Relaxed point defects in AgCdInS3 (Cm)

Each is one defect in a periodic cell, named by the atoms that it adds and removes. Nearby atoms may have rearranged, and its site needn't be the most stable one. Unless it was free, the lattice is the bulk crystal's, which may come from another functional.

One S vacancy (Ag8Cd8In8S23, charge +2), relaxed in r2SCAN+rVV10:
47
Lattice="-2.5376 -8.1515 5.293 -2.5376 8.1515 5.293 -11.1101 0 -5.2982" pbc="T T T"
Cd -8.043 0.002 -3.53
S -8.111 -2.061 -2.178
S -8.113 2.06 -2.174
In -10.582 -2.058 -1.843
In -10.584 2.057 -1.843
In -3.285 -0.005 -1.212
S -11.168 -4.103 -0.531
S -11.143 -0.002 -0.524
S -11.17 4.102 -0.532
Ag -13.635 -4.1 0.029
Ag -13.638 4.098 0.026
Ag -6.886 -2.13 0.05
Ag -6.883 2.137 0.055
S -14.252 -2.02 1.263
S -0.642 -2.011 1.326
S -7.434 0.001 1.268
S -14.252 2.017 1.262
S -0.643 2.008 1.325
S -7.506 -4.178 1.379
S -7.506 4.18 1.384
Cd -9.986 -4.08 1.722
Cd -9.883 -0.002 1.699
Cd -9.986 4.076 1.721
Cd -3.081 -2.098 1.86
Cd -3.084 2.089 1.855
S -10.651 -2.013 3.025
S -10.651 2.011 3.024
S -3.782 -4.134 3.137
S -3.811 -0.004 3.057
S -3.785 4.123 3.136
In -6.202 -4.098 3.418
In -13.081 -2.069 3.37
In -6.242 -0.004 3.368
In -13.082 2.069 3.369
In -6.204 4.091 3.425
S -13.697 0 4.67
S -6.894 -6.102 4.839
S -6.804 -2.042 4.751
S -6.807 2.032 4.754
S -6.893 6.095 4.846
Ag -9.198 -2.535 4.917
Ag -9.201 2.523 4.92
Ag -2.516 -0.001 5.207
Cd -5.573 -2.122 6.993
Cd -5.573 2.109 6.996
S -6.277 -0.006 8.24
Ag -5.11 -0.002 10.519

One S vacancy (Ag8Cd8In8S23, charge -2), relaxed in r2SCAN+rVV10:
47
Lattice="-2.5376 -8.1515 5.293 -2.5376 8.1515 5.293 -11.1101 0 -5.2982" pbc="T T T"
S -11.77 -2.064 -3.91
S -11.775 2.07 -3.905
S -8.033 -1.89 -2.31
S -8.046 1.92 -2.302
In -10.449 -2.026 -1.86
In -10.462 2.045 -1.847
S -11.069 -4.083 -0.498
S -11.117 0 -0.479
S -11.08 4.11 -0.497
Ag -6.817 -2.165 -0.065
Ag -6.81 2.154 -0.061
Ag -13.655 0.002 0.013
Ag -0.055 0.007 0.108
S -7.427 -4.267 1.283
S -14.241 -2.121 1.264
S -7.425 -0.005 1.277
S -14.236 2.122 1.267
S -7.424 4.263 1.282
Cd -3.159 -2.031 1.699
Cd -3.166 1.998 1.678
Cd -9.892 -4.079 1.837
Cd -9.885 0.01 1.797
Cd -9.894 4.101 1.83
S -3.852 -4.084 3.04
S -3.861 4.047 3.033
S -3.859 -0.01 3.106
S -10.556 -2.018 3.206
S -10.553 2.042 3.199
In -13.045 -2.006 3.391
In -6.313 -0.017 3.444
In -13.037 2.03 3.393
In -6.305 -4.112 3.463
In -6.313 4.08 3.467
S -6.835 -6.224 4.677
S -13.789 0.014 4.668
S -6.832 6.179 4.699
S -7.023 -2.045 4.787
S -7.027 2.01 4.788
Ag -2.479 -4.166 5.173
Ag -2.49 4.166 5.166
Ag -9.741 -1.388 5.801
Ag -9.742 1.391 5.795
Cd -12.038 0.035 6.679
Cd -5.618 -2.031 7.007
Cd -5.612 1.998 7.005
In -8.738 -0.044 8.139
S -6.167 -0.015 8.401

One S vacancy (Ag8Cd8In8S23, charge +1, atomic moments summing to 0.7 μB), relaxed in r2SCAN+rVV10:
47
Lattice="-2.5376 -8.1515 5.293 -2.5376 8.1515 5.293 -11.1101 0 -5.2982" pbc="T T T"
Cd -8.051 0.001 -3.534
S -8.135 -2.054 -2.176
S -8.139 2.055 -2.178
In -10.601 -2.057 -1.833
In -10.606 2.054 -1.836
In -2.984 0.001 -0.7
S -11.166 -4.113 -0.524
S -11.165 -0.002 -0.506
S -11.169 4.11 -0.528
Ag -13.646 -4.169 0.019
Ag -6.877 -2.135 0.043
Ag -6.881 2.141 0.039
Ag -13.649 4.15 0.013
S -14.229 -2.066 1.243
S -14.231 2.053 1.243
S -0.65 -1.989 1.346
S -7.439 0.002 1.261
S -0.657 1.973 1.345
S -7.518 -4.176 1.368
S -7.524 4.177 1.37
Cd -9.98 -4.085 1.736
Cd -9.876 0 1.7
Cd -9.988 4.085 1.732
Cd -3.137 -2.125 1.801
Cd -3.143 2.121 1.803
S -10.638 -2.011 3.035
S -3.805 -0.003 3.047
S -10.643 2.012 3.032
S -3.783 -4.143 3.125
S -3.788 4.139 3.124
In -6.214 -4.116 3.418
In -13.073 -2.077 3.353
In -6.231 -0.002 3.357
In -13.078 2.074 3.354
In -6.219 4.112 3.42
S -6.784 -2.032 4.725
S -13.687 -0.002 4.655
S -6.788 2.028 4.725
S -6.946 -6.014 4.823
S -6.942 6.014 4.824
Ag -9.16 -2.554 4.919
Ag -9.167 2.544 4.918
Ag -2.567 -0.006 5.22
Cd -5.567 -2.093 6.982
Cd -5.57 2.089 6.982
S -6.312 -0.002 8.131
Ag -5.125 -0.008 10.422

One S vacancy (Ag8Cd8In8S23, charge -1, atomic moments summing to 0.6 μB), relaxed in r2SCAN+rVV10:
47
Lattice="-2.5376 -8.1515 5.293 -2.5376 8.1515 5.293 -11.1101 0 -5.2982" pbc="T T T"
S -11.751 -2.065 -3.958
In -10.456 -2.009 -1.894
In -10.465 2.024 -1.892
S -11.062 -4.044 -0.497
S -11.113 0.004 -0.495
S -11.069 4.06 -0.496
Ag -13.59 -4.117 -0.122
Ag -6.812 -2.149 -0.045
Ag -0.064 0.001 0.015
Ag -6.81 2.136 -0.043
S -7.426 -4.266 1.274
S -14.249 -2.094 1.309
S -7.431 -0.006 1.282
S -14.249 2.097 1.31
S -7.424 4.258 1.273
Cd -3.139 -2.011 1.671
Cd -3.141 1.982 1.659
Cd -9.881 -4.041 1.841
Cd -9.89 0.006 1.798
Cd -9.883 4.055 1.838
S -10.564 -6.203 2.993
S -3.844 -4.054 3.031
S -3.848 4.026 3.024
S -10.555 6.222 2.989
S -3.842 -0.01 3.096
S -10.549 2.015 3.249
S -10.551 -2.002 3.252
In -6.295 -4.093 3.446
In -13.041 -2.027 3.424
In -6.296 -0.011 3.441
In -13.037 2.042 3.424
In -6.299 4.073 3.448
S -6.846 -6.219 4.652
S -13.723 0.008 4.738
S -6.843 6.193 4.663
S -7.017 -2.041 4.781
S -7.019 2.018 4.781
Ag -2.49 4.119 5.171
Ag -2.543 0.002 5.305
Ag -9.715 -1.401 5.802
Ag -9.721 1.397 5.799
S -3.181 -6.086 6.63
Cd -12.064 0.016 6.793
Cd -5.631 -2.045 7.01
Cd -5.63 2.021 7.01
In -8.856 -0.021 8.182
S -6.311 -0.011 8.342

One Ag vacancy (Ag7Cd8In8S24, charge -1), relaxed in r2SCAN+rVV10:
47
Lattice="-2.5376 -8.1515 5.293 -2.5376 8.1515 5.293 -11.1101 0 -5.2982" pbc="T T T"
S -11.688 -1.817 -4.058
S -11.688 1.817 -4.058
S -8.108 -2.027 -2.219
S -8.109 2.032 -2.218
In -10.576 -2.029 -1.938
In -10.578 2.038 -1.937
S -11.152 -4.067 -0.54
S -11.127 0.003 -0.51
S -11.156 4.075 -0.541
Ag -6.808 -2.039 -0.04
Ag -6.808 2.032 -0.039
S -7.462 -4.07 1.333
S -7.457 -0.003 1.33
S -7.464 4.063 1.332
Cd -9.94 -4.082 1.741
Cd -2.993 -2.046 1.749
Cd -2.994 2.032 1.747
Cd -9.942 4.086 1.74
Cd -9.926 0.002 1.758
S -3.791 -4.071 3.074
S -10.651 -2.041 3.082
S -3.808 -0.007 3.067
S -10.65 2.045 3.083
S -3.793 4.058 3.071
In -6.23 -4.079 3.429
In -13.107 -1.988 3.435
In -6.237 -0.005 3.429
In -13.106 1.997 3.436
In -6.232 4.07 3.429
S -6.837 -6.12 4.781
S -6.839 -2.04 4.801
S -13.815 0.004 4.767
S -6.838 2.031 4.802
S -6.837 6.109 4.783
Ag -2.568 -4.21 5.335
Ag -9.359 -2.037 5.273
Ag -2.533 0.001 5.274
Ag -9.356 2.03 5.275
Ag -2.579 4.211 5.33
S -3.164 -2.076 6.596
S -10.015 -0.004 6.636
S -3.163 2.076 6.597
Cd -12.514 0.003 6.975
Cd -5.624 -1.98 7.112
Cd -5.622 1.967 7.112
S -6.283 -0.006 8.522
In -8.723 -0.006 8.703

One Cd vacancy (Ag8Cd7In8S24, charge -1, atomic moments summing to 0.8 μB), relaxed in r2SCAN+rVV10:
47
Lattice="-2.5376 -8.1515 5.293 -2.5376 8.1515 5.293 -11.1101 0 -5.2982" pbc="T T T"
S -11.725 -1.995 -3.965
S -11.726 2.004 -3.965
S -8.042 -1.84 -2.341
S -8.045 1.855 -2.341
In -10.414 -2.026 -1.892
In -10.417 2.049 -1.891
S -11.108 -4.066 -0.542
S -11.133 0.01 -0.535
S -11.107 4.089 -0.539
Ag -6.955 -2.065 -0.124
Ag -6.959 2.07 -0.124
Ag -13.609 -4.112 -0.016
Ag -13.631 0.006 0
Ag -13.61 4.123 -0.019
S -7.455 -4.109 1.292
S -14.263 -2.056 1.332
S -7.43 0.003 1.304
S -14.263 2.067 1.33
S -7.454 4.114 1.291
Cd -3.071 -2.038 1.74
Cd -9.92 0.006 1.733
Cd -3.072 2.028 1.738
Cd -9.957 -4.188 1.794
Cd -9.956 4.2 1.797
S -3.813 -4.073 3.082
S -10.607 -2.057 3.056
S -3.81 -0.003 3.091
S -10.604 2.069 3.057
S -3.813 4.067 3.08
In -6.26 -4.09 3.425
In -6.249 0.001 3.427
In -6.259 4.092 3.425
In -13.07 -1.944 3.473
In -13.068 1.967 3.471
S -6.884 -6.118 4.778
S -6.894 -2.04 4.78
S -6.894 2.042 4.78
S -6.882 6.118 4.779
S -13.516 0.012 4.906
Ag -16.007 0.004 5.23
Ag -9.452 -1.873 5.353
Ag -9.45 1.874 5.357
S -10.297 -0.001 6.711
Cd -5.617 -2.027 7.059
Cd -5.617 2.02 7.059
S -6.368 -0.002 8.4
In -8.847 0.001 8.632

One In vacancy (Ag8Cd8In7S24, charge -3), relaxed in r2SCAN+rVV10:
47
Lattice="-2.5376 -8.1515 5.293 -2.5376 8.1515 5.293 -11.1101 0 -5.2982" pbc="T T T"
S -8.104 -1.994 -2.207
S -8.103 1.985 -2.212
In -10.538 -2.037 -1.888
In -10.536 2.032 -1.887
S -11.137 -4.087 -0.503
S -11.142 -0.002 -0.484
S -11.134 4.08 -0.501
Ag -6.663 2.06 -0.056
Ag -6.656 -2.052 -0.05
S -7.434 -4.057 1.313
S -0.662 -1.975 1.339
S -7.446 0.003 1.308
S -0.665 1.973 1.342
S -7.435 4.061 1.313
Cd -3.205 -2.068 1.613
Cd -3.209 2.068 1.616
Cd -9.871 -4.128 1.787
Cd -9.883 -0.003 1.797
Cd -9.871 4.117 1.793
S -3.803 -0.001 3.048
S -3.805 -4.073 3.054
S -10.638 -2.064 3.086
S -10.635 2.054 3.095
S -3.803 4.074 3.056
In -13.088 -2.022 3.416
In -6.247 0 3.436
In -13.086 2.015 3.417
In -6.266 -4.175 3.478
In -6.264 4.178 3.476
S -6.795 -6.206 4.673
S -6.792 6.211 4.67
S -6.849 -2.049 4.757
S -13.683 -0.004 4.807
S -6.841 2.051 4.757
Ag -2.573 -4.144 5.264
Ag -2.578 -0.001 5.272
Ag -2.569 4.141 5.266
Ag -9.4 -1.868 5.353
Ag -9.38 1.879 5.366
S -3.197 -2.072 6.618
S -3.196 2.068 6.619
S -9.795 0.001 6.883
Cd -12.186 -0.009 7.006
Cd -5.705 -1.899 7.124
Cd -5.702 1.897 7.128
S -6.62 -0.001 8.355
Ag -5.174 0.006 10.342

One In vacancy (Ag8Cd8In7S24, charge -2, atomic moments summing to 0.7 μB), relaxed in r2SCAN+rVV10:
47
Lattice="-2.5376 -8.1515 5.293 -2.5376 8.1515 5.293 -11.1101 0 -5.2982" pbc="T T T"
S -8.093 -2.004 -2.192
S -8.093 2.018 -2.19
In -10.542 -2.031 -1.905
In -10.544 2.035 -1.905
S -11.13 -4.075 -0.508
S -11.145 0.002 -0.506
S -11.13 4.079 -0.509
Ag -6.685 -2.097 -0.003
Ag -6.685 2.112 -0.001
S -7.422 -4.165 1.3
S -0.65 -1.981 1.314
S -7.44 0.006 1.289
S -0.655 1.977 1.316
S -7.426 4.168 1.311
Cd -3.184 -2.06 1.61
Cd -3.19 2.05 1.603
Cd -9.879 -4.107 1.775
Cd -9.888 0.007 1.755
Cd -9.886 4.118 1.778
S -3.797 -4.071 3.046
S -3.792 -0.002 3.045
S -3.8 4.059 3.044
S -10.625 -2.04 3.084
S -10.621 2.052 3.091
In -13.092 -2.021 3.414
In -6.228 0.001 3.416
In -13.087 2.024 3.417
In -6.24 -4.181 3.489
In -6.243 4.173 3.503
S -6.831 -6.202 4.671
S -6.852 -2.044 4.743
S -6.866 2.035 4.749
S -6.826 6.194 4.683
S -13.66 0.001 4.815
Ag -2.565 -4.13 5.259
Ag -2.572 -0.002 5.269
Ag -2.567 4.124 5.258
Ag -9.4 -1.833 5.356
Ag -9.424 1.802 5.38
S -3.195 -2.067 6.616
S -3.191 2.062 6.619
S -9.814 -0.025 6.939
Cd -5.696 -1.904 7.13
Cd -12.255 0.01 7.058
Cd -5.692 1.894 7.128
S -6.611 -0.004 8.359
Ag -5.151 0.002 10.344

One interstitial S atom (Ag8Cd8In8S25, charge -2), loosely relaxed in r2SCAN+rVV10:
49
Lattice="-2.5376 -8.1515 5.293 -2.5376 8.1515 5.293 -11.1101 0 -5.2982" pbc="T T T"
S -8.126 1.897 -2.225
S -8.027 -2.043 -2.081
In -10.643 1.892 -2.045
In -10.498 -2.117 -1.904
S -11.153 -4.119 -0.494
S -11.06 -0.112 -0.467
S -4.227 -1.914 -0.399
Ag -13.343 3.643 -0.253
S -10.881 3.879 -0.275
Ag -13.44 7.621 -0.22
Ag -6.846 2.066 -0.031
Ag -6.722 -1.904 0.105
S -7.532 -3.984 1.332
S -14.097 5.568 1.267
S -7.564 0.084 1.407
S -7.411 4.057 1.468
S -1.058 0.58 1.641
Cd -2.801 2.338 1.634
Cd -9.943 8.048 1.699
S -13.998 -4.454 1.806
Cd -10.003 -4.175 1.796
Cd -2.733 -1.565 1.779
Cd -10.023 -0.112 1.844
Cd -9.87 4.009 1.997
S -3.867 -3.759 2.894
S -4.024 0.295 3.003
S -10.741 -2.16 3.117
S -3.743 4.226 3.086
In -13.241 -2.445 3.176
S -10.681 1.935 3.206
In -6.265 -3.918 3.397
In -6.267 -8.048 3.486
In -6.365 0.107 3.52
In -13.135 1.934 3.498
In -6.159 4.185 3.54
S -13.57 -0.23 4.7
S -6.84 -5.951 4.782
S -6.982 -1.966 4.822
Ag -2.552 -3.267 4.915
Ag -2.408 0.505 4.909
S -6.885 2.172 4.888
Ag -9.519 -2.078 5.319
Ag -9.378 2.103 5.373
S -3.209 -1.332 6.489
S -9.989 0.019 6.663
S -3.256 2.079 6.732
Cd -5.561 -1.899 6.992
Cd -5.687 2.191 7.187
S -6.382 0.088 8.394

One interstitial S atom (Ag8Cd8In8S25, charge -1, atomic moments summing to 0.7 μB), loosely relaxed in r2SCAN+rVV10:
49
Lattice="-2.5376 -8.1515 5.293 -2.5376 8.1515 5.293 -11.1101 0 -5.2982" pbc="T T T"
S -8.082 1.955 -2.217
S -8.077 -2.016 -2.121
In -10.534 -2.025 -1.866
In -10.546 1.993 -1.914
S -11.11 -4.1 -0.524
S -4.297 -1.941 -0.456
S -11.021 -0.051 -0.391
Ag -13.48 0.42 -0.308
S -10.989 3.961 -0.273
Ag -13.477 3.885 -0.195
Ag -6.822 2.063 -0.015
Ag -6.785 -1.922 0.059
S -7.486 -4.008 1.322
S -14.236 5.798 1.311
S -7.524 0.072 1.399
S -7.448 4.065 1.42
S -0.807 0.742 1.676
Cd -2.846 2.249 1.665
Cd -9.951 8.081 1.701
S -14.157 -4.488 1.788
Cd -9.947 -4.148 1.762
Cd -2.981 -1.772 1.784
Cd -9.967 -0.117 1.915
Cd -9.885 4.034 1.982
S -3.872 -3.891 2.97
S -3.909 0.215 3.022
S -10.739 -2.182 3.119
S -3.797 4.184 3.067
In -13.229 -2.386 3.233
S -10.656 1.96 3.199
In -6.286 -3.965 3.421
In -6.276 -8.067 3.457
In -6.293 0.083 3.483
In -13.106 1.948 3.46
In -6.212 4.162 3.496
S -13.573 -0.191 4.692
S -6.829 -6.004 4.805
S -6.95 -1.971 4.798
S -6.86 2.129 4.845
Ag -2.444 -3.402 4.932
Ag -16.002 -0.437 5.014
Ag -9.47 -2.067 5.302
Ag -9.345 2.078 5.359
S -3.196 -1.459 6.488
S -10.003 0.013 6.642
S -3.219 2.106 6.687
Cd -5.587 -1.958 6.99
Cd -5.657 2.134 7.122
S -6.389 0.055 8.352

One interstitial Ag atom (Ag9Cd8In8S24, charge +1), loosely relaxed in r2SCAN+rVV10:
49
Lattice="-2.5376 -8.1515 5.293 -2.5376 8.1515 5.293 -11.1101 0 -5.2982" pbc="T T T"
S -8.12 -1.964 -2.182
S -8.102 2.058 -2.16
In -10.563 -2.028 -1.862
In -10.542 2.059 -1.872
S -11.149 -4.046 -0.48
S -4.299 -1.976 -0.469
S -11.166 0.02 -0.533
S -11.165 4.095 -0.528
Ag -6.773 -2.19 -0.092
Ag -13.642 0.032 0.004
Ag -0.003 0.007 0.007
Ag -6.813 2.039 -0.008
Ag -13.645 4.077 -0.002
S -14.267 -6.094 1.318
S -7.461 -4.112 1.331
S -14.267 -2.007 1.32
S -14.272 6.114 1.321
S -7.45 -0.145 1.362
S -7.445 4.226 1.364
Cd -10.024 -0.106 1.719
Cd -10.012 4.219 1.72
Cd -9.917 -8.094 1.768
Cd -9.916 -4.087 1.776
Cd -3.064 -2.032 1.794
Cd -3.069 2.056 1.761
Ag -8.15 2.035 2.507
S -10.742 2.059 3.004
S -3.828 -4.04 3.12
S -10.656 -2.07 3.121
S -3.756 0.019 3.096
S -3.753 4.096 3.093
In -6.262 -4.082 3.437
In -13.101 -2.011 3.433
In -6.154 -0.087 3.48
In -13.181 2.057 3.462
In -6.152 4.194 3.48
S -6.867 -6.095 4.817
S -6.842 -2.062 4.832
S -13.692 0.01 4.811
S -6.751 2.057 4.808
Ag -9.321 -1.876 5.23
Ag -9.342 2.058 5.167
Ag -2.537 -4.051 5.29
S -9.998 0.074 6.621
S -3.205 2.057 6.629
Cd -5.596 -2.002 7.087
Cd -5.633 2.059 7.166
S -6.363 0.005 8.414
In -8.797 0.048 8.725

One interstitial Cd atom (Ag8Cd9In8S24, charge +2), relaxed in r2SCAN+rVV10:
49
Lattice="-2.5376 -8.1515 5.293 -2.5376 8.1515 5.293 -11.1101 0 -5.2982" pbc="T T T"
S -8.177 -1.922 -2.194
S -8.173 2.073 -2.172
In -10.639 -1.962 -1.823
In -10.661 2.108 -1.817
Ag -6.363 -0.121 -1.239
S -11.169 -4.025 -0.495
S -4.336 -1.961 -0.463
S -11.235 0.072 -0.483
S -11.153 4.173 -0.489
Ag -6.886 -2.421 0.056
Ag -0.095 0.06 0.108
Cd -6.999 2.282 0.136
S -7.484 0.019 1.29
S -0.683 -2.006 1.355
S -7.535 4.302 1.408
S -7.574 -4.244 1.45
Cd -10.001 0.071 1.741
Cd -10.028 -3.981 1.783
Cd -3.124 -2.007 1.84
Cd -3.106 2.103 1.834
Cd -10.038 4.153 1.813
S -3.884 -4.052 3.105
S -10.679 -1.948 3.101
S -3.836 0.056 3.104
S -10.669 2.092 3.102
S -3.855 4.164 3.085
In -13.13 -1.984 3.373
In -6.249 0.061 3.441
In -13.126 2.144 3.364
In -6.294 -4 3.49
In -6.256 4.133 3.507
S -13.833 0.084 4.642
S -6.92 -1.947 4.789
S -6.926 2.079 4.773
S -6.929 -6.073 4.852
Ag -2.541 -4.022 5.226
Ag -9.399 -1.844 5.249
Ag -2.529 4.182 5.23
Ag -2.629 0.079 5.323
Ag -9.404 1.971 5.269
S -3.206 -6.006 6.639
S -3.205 -2.009 6.574
S -3.209 2.163 6.567
S -10.099 0.046 6.758
Cd -12.657 0.07 6.801
Cd -5.645 -1.977 7.036
Cd -5.652 2.127 7.02
S -6.256 0.08 8.396
In -8.632 0.063 8.729

One interstitial In atom (Ag8Cd8In9S24, charge +3), loosely relaxed in r2SCAN+rVV10:
49
Lattice="-2.5376 -8.1515 5.293 -2.5376 8.1515 5.293 -11.1101 0 -5.2982" pbc="T T T"
S -8.082 2.051 -2.159
S -8.13 -1.908 -2.122
In -10.587 -2.022 -1.888
In -10.525 2.058 -1.935
S -11.189 0.034 -0.593
S -11.19 4.083 -0.598
S -11.132 -4.039 -0.485
S -4.303 -1.913 -0.431
Ag -6.761 -2.105 -0.065
Ag -13.635 0.041 0.009
Ag -6.787 2.102 -0.046
Ag -13.635 4.062 0.003
S -14.248 -6.1 1.264
S -7.456 -4.017 1.325
S -14.232 -2.013 1.272
S -14.231 6.115 1.272
S -7.53 -0.03 1.502
S -7.536 4.148 1.512
Cd -10.2 -0.271 1.65
Cd -3.035 2.05 1.725
Cd -10.213 4.367 1.653
Cd -9.916 -8.09 1.763
Cd -9.915 -4.111 1.766
Cd -2.994 -2.037 1.796
In -8.216 2.054 2.643
S -10.688 2.049 2.909
S -3.814 -4.034 3.089
S -3.689 0.018 3.085
S -3.691 4.086 3.08
S -10.666 -2.139 3.173
In -6.235 -4.112 3.425
In -13.122 -2.01 3.402
In -13.247 2.061 3.497
In -6.026 -0.22 3.55
In -6.023 4.321 3.559
S -6.762 2.053 4.706
S -6.865 -6.097 4.807
S -13.668 0.005 4.805
S -6.842 -2.13 4.866
Ag -9.3 -1.936 5.234
Ag -2.524 -4.058 5.254
Ag -16.166 0.007 5.255
Ag -9.562 2.06 5.301
S -9.994 -0.018 6.614
S -3.186 2.054 6.623
Cd -5.533 -2.007 7.092
Cd -5.599 2.051 7.227
S -6.353 -0.012 8.387
In -8.774 0.071 8.714

One interstitial In atom (Ag8Cd8In9S24, charge +1), loosely relaxed in r2SCAN+rVV10:
49
Lattice="-2.5376 -8.1515 5.293 -2.5376 8.1515 5.293 -11.1101 0 -5.2982" pbc="T T T"
S -11.798 1.87 -3.846
S -8.014 2.025 -2.151
In -10.511 -2.052 -1.778
In -10.424 1.955 -1.842
Ag -13.31 -7.204 -0.57
S -11.097 -0.029 -0.471
S -11.057 3.961 -0.503
S -11.094 -4.093 -0.431
Ag -13.523 3.438 -0.157
Ag -6.812 -2.018 -0.09
Ag -13.572 -0.201 -0.086
Ag -13.59 -4.345 -0.022
Ag -6.835 2.044 0.092
S -14.229 -2.218 1.224
S -7.457 -4.022 1.312
S -7.463 -0.033 1.325
S -7.375 4.156 1.308
S -14.269 1.741 1.427
Cd -9.816 4.087 1.736
Cd -9.847 -8.134 1.813
Cd -9.891 -4.074 1.832
Cd -3.251 -1.973 1.846
Cd -9.908 -0.037 1.815
Cd -3.162 2.076 1.755
S -10.646 6.104 3.033
S -10.713 -2.049 3.098
S -3.845 0.076 3.132
S -10.486 2.075 3.076
S -3.805 4.134 3.096
S -3.85 -4.071 3.157
In -6.291 -4.08 3.421
In -13.159 -2.03 3.407
In -6.287 0.03 3.43
In -12.895 2.179 3.394
In -6.261 4.114 3.443
S -6.892 -2.023 4.75
In -2.273 6.281 4.71
S -6.885 -6.096 4.801
S -13.446 0.164 4.777
S -6.854 2.081 4.779
S -6.835 6.148 4.807
Ag -9.377 -1.971 5.206
Ag -9.341 2.071 5.331
S -9.951 0.01 6.624
Cd -5.575 -2.009 6.899
S -3.362 5.603 6.896
Cd -5.602 2.193 6.996
S -6.373 0.064 8.265
In -8.805 0.037 8.744

One interstitial In atom (Ag8Cd8In9S24, charge +2, atomic moments summing to 0.7 μB), loosely relaxed in r2SCAN+rVV10:
49
Lattice="-2.5376 -8.1515 5.293 -2.5376 8.1515 5.293 -11.1101 0 -5.2982" pbc="T T T"
S -11.816 1.975 -3.821
Cd -7.323 -0.002 -3.48
S -8.046 2.029 -2.189
In -10.469 -2.051 -1.774
In -10.447 1.984 -1.814
Ag -13.358 -7.213 -0.474
S -11.108 -4.106 -0.465
S -11.113 -0.027 -0.479
S -11.059 4.049 -0.487
Ag -13.505 3.544 -0.124
Ag -13.592 -4.286 -0.01
Ag -6.815 -2.015 -0.039
Ag -13.584 -0.183 -0.047
Ag -6.813 2.069 0.008
S -7.429 -4.059 1.286
S -14.238 -2.184 1.29
S -7.432 0.015 1.294
S -7.395 4.107 1.33
S -14.27 1.789 1.396
Cd -9.859 -4.097 1.787
Cd -3.266 -1.982 1.841
Cd -9.867 -0.02 1.776
Cd -3.182 2.066 1.784
Cd -9.833 4.062 1.795
S -10.571 -2.055 3.092
S -10.542 2.028 3.088
S -3.802 4.181 3.108
S -10.615 6.1 3.067
S -3.823 -4.083 3.154
S -3.829 0.062 3.152
In -6.274 -4.094 3.397
In -12.978 -2.08 3.362
In -6.279 0.043 3.407
In -12.948 2.102 3.411
In -6.276 4.107 3.462
In -2.421 6.327 4.625
S -6.919 -2.028 4.688
S -6.857 -6.09 4.808
S -13.549 0.01 4.77
S -6.842 2.064 4.796
S -6.844 6.14 4.815
Ag -9.375 -2.001 5.297
Ag -9.326 2.047 5.292
S -9.959 0.023 6.63
Cd -5.606 -2.044 6.791
S -3.325 5.71 6.842
Cd -5.601 2.161 7.008
S -6.361 -0.014 8.304
In -8.837 0.026 8.762

S in place of one Ag atom (Ag7Cd8In8S25, charge +1), loosely relaxed in r2SCAN+rVV10:
48
Lattice="-2.5376 -8.1515 5.293 -2.5376 8.1515 5.293 -11.1101 0 -5.2982" pbc="T T T"
S -11.055 -0.019 -4.427
S -8.109 -2.015 -2.25
S -8.107 2 -2.248
In -10.472 -2.058 -1.661
In -10.474 2.039 -1.674
S -11.165 -4.162 -0.52
S -11.165 4.149 -0.535
S -11.188 -0.005 -0.424
Ag -6.801 -2.042 -0.073
Ag -6.798 2.031 -0.069
S -7.412 -4.088 1.26
S -7.421 -0.005 1.276
S -7.416 4.083 1.253
S -0.748 -1.868 1.528
S -0.747 1.838 1.516
Cd -9.857 -4.138 1.725
Cd -3.375 -2.019 1.719
Cd -3.376 2.028 1.719
Cd -9.864 4.127 1.71
Cd -9.857 0.002 1.802
S -10.567 -2.093 3.016
S -10.57 2.092 3.019
S -3.774 -4.107 3.054
S -3.834 0.004 3.128
S -3.776 4.116 3.053
In -12.998 -2.043 3.3
In -13.001 2.035 3.306
In -6.231 -4.074 3.375
In -6.296 0.005 3.418
In -6.235 4.084 3.367
S -13.584 -0.006 4.58
S -6.846 -6.138 4.674
S -6.845 -2.056 4.74
S -6.847 2.066 4.735
S -6.845 6.145 4.674
Ag -9.338 -2.011 5.222
Ag -9.339 2.004 5.227
Ag -2.591 -4.324 5.304
Ag -2.579 4.315 5.301
Ag -2.615 -0.001 5.381
S -3.139 -2.196 6.514
S -3.137 2.189 6.517
S -10.037 -0.003 6.555
Cd -12.519 -0.006 6.917
Cd -5.607 -1.982 6.991
Cd -5.61 1.996 6.984
S -6.273 0.009 8.342
In -8.699 0.005 8.572

S in place of one Cd atom (Ag8Cd7In8S25, charge +2), loosely relaxed in r2SCAN+rVV10:
48
Lattice="-2.5376 -8.1515 5.293 -2.5376 8.1515 5.293 -11.1101 0 -5.2982" pbc="T T T"
In -10.512 -1.872 -1.92
In -10.544 2.135 -1.906
In -3.697 -0.057 -1.666
S -11.022 -3.943 -0.612
S -11.122 0.087 -0.532
S -11.16 4.168 -0.526
Ag -6.873 2.038 -0.06
Ag -13.503 -4.091 -0.042
Ag -13.634 0.001 -0.011
Ag -6.774 -2.078 0.149
S -7.469 -4.161 1.337
S -7.457 0.022 1.313
S -7.376 4.073 1.343
S -14.23 6.182 1.267
Cd -9.833 3.989 1.624
Cd -9.947 -4.035 1.732
Cd -9.919 0.039 1.744
Cd -3.06 2.024 1.77
Cd -3.026 -2.059 1.862
S -9.779 7.845 1.915
S -10.65 -6.008 3.114
S -3.784 -4.11 3.114
S -10.674 -1.982 3.052
S -3.807 0.001 3.092
S -10.639 2.09 3.061
S -3.832 4.049 3.077
S -10.335 6.195 3.101
In -13.104 2.118 3.323
In -6.221 -4.092 3.429
In -13.137 -1.925 3.374
In -6.241 -0.02 3.427
In -6.248 3.997 3.505
S -13.743 0.124 4.649
S -6.878 -6.121 4.796
S -6.912 -2.054 4.761
S -6.984 1.961 4.807
S -6.828 6.038 4.877
Ag -9.417 -2.102 5.201
Ag -2.549 4.131 5.227
Ag -9.523 1.925 5.311
S -3.183 -2.065 6.544
S -3.197 2.083 6.52
S -3.149 -6.097 6.567
S -10.31 -0.279 6.799
Cd -5.633 -2.099 7.004
Cd -5.65 2.037 7.017
S -6.42 -0.04 8.287
Ag -5.08 0.034 10.449
